Relaxed surfaces of AgPN2 (I-42d)

Miller indices refer to the conventional cell with roughly a = 4.9 Å, c = 7.5 Å. A slab's termination, or an adsorbate's site, needn't be the most stable one. Unless it was free, the lattice is the bulk crystal's, which may come from another functional.

A (301) slab (28 Ag, 56 N and 28 P atoms), relaxed in r2SCAN with the first 38 atoms held:
112
Lattice="9.7365 0 0 -2.4341 11.4319 0 0 0 25.4988" pbc="T T F"
P 2.434 6.757 10.966
P 7.302 6.757 10.966
N 0.592 1.951 11.164
N 5.46 1.951 11.164
P 0 8.576 11.362
P 4.868 8.576 11.362
N -1.217 7.541 11.742
N 3.651 7.541 11.742
Ag 2.434 10.395 11.758
Ag 7.302 10.395 11.758
N 1.843 5.589 11.957
N 6.711 5.589 11.957
Ag 2.434 0.782 12.155
Ag 7.302 0.782 12.155
N 3.651 3.637 12.171
N 8.519 3.637 12.171
P 0 2.601 12.551
P 4.868 2.601 12.551
N 0.592 9.227 12.749
N 5.46 9.227 12.749
P 2.434 4.42 12.948
P 7.302 4.42 12.948
N 1.217 3.385 13.327
N 6.085 3.385 13.327
Ag 0 6.239 13.344
Ag 4.868 6.239 13.344
N 4.277 1.433 13.542
N 9.145 1.433 13.542
Ag 2.434 8.058 13.74
Ag 7.302 8.058 13.74
N -1.217 10.912 13.757
N 3.651 10.912 13.757
P 0 9.877 14.137
P 4.868 9.877 14.137
N 3.026 5.071 14.335
N 7.894 5.071 14.335
P 0 0.264 14.533
P 4.868 0.264 14.533
N 7.181 6.919 7.269
N -0.861 4.872 7.525
N 3.914 4.987 7.488
Ag -1.124 8.541 7.55
Ag 2.488 1.854 7.648
Ag 7.313 1.911 7.613
Ag 5.85 8.427 7.634
Ag 2.734 10.198 7.708
N 4.954 10.205 7.902
N 0.565 9.969 8.03
P 7.555 5.653 8.124
Ag 1.429 7.821 8.097
N 6.462 4.312 8.191
P 2.55 5.618 8.166
P 0.058 3.91 8.318
P 4.897 4.066 8.3
N 1.622 4.151 8.337
N -0.452 2.447 8.717
N 4.424 2.569 8.709
N 1.287 0.466 8.952
N 6.118 0.587 9.01
P 0.037 10.786 9.34
P 4.844 10.859 9.375
P 0.084 1.208 9.744
N 3.094 6.017 9.677
N 7.96 5.998 9.683
P 4.877 1.315 9.767
N 8.564 0.221 10.062
N 3.658 0.305 10.09
Ag 7.279 3.19 10.211
Ag 2.427 3.136 10.28
N -0.6 9.77 10.44
N 4.258 9.801 10.469
Ag 0.015 5.086 10.598
Ag 4.887 5.134 10.573
N 1.208 7.755 10.58
N 6.075 7.761 10.607
Ag 2.455 1.903 14.935
Ag 7.313 1.919 14.892
N 1.206 10.696 14.889
N 6.077 10.697 14.918
N -0.59 8.645 15.032
N 4.249 8.697 15.064
Ag 0.044 3.924 15.237
Ag 4.797 3.8 15.276
N 6.085 6.762 15.369
N 1.264 6.755 15.468
P 7.293 5.749 15.699
N 0.662 1.007 15.821
N 5.52 1.021 15.818
P 2.533 5.772 15.782
P -0.018 7.584 16.128
P 4.9 7.677 16.152
N -1.204 6.447 16.481
N 3.735 6.544 16.549
N 6.778 4.524 16.737
N 2.055 4.505 16.83
N 8.914 2.893 17.133
P 2.479 2.985 17.21
P 7.343 3.088 17.162
P 0.115 1.428 17.325
N 4.035 2.696 17.333
P 5.12 1.353 17.383
Ag 6.3 10.643 17.401
N 5.435 8.489 17.462
N 0.098 8.214 17.613
Ag 7.603 8.252 17.784
Ag 4.84 5.105 17.872
Ag 0.108 5.208 17.894
Ag 0.99 9.996 17.876
N 1.467 2.076 18.003
N 6.454 2.117 17.978
Ag 3.75 9.906 17.95
N 4.744 0.084 18.232
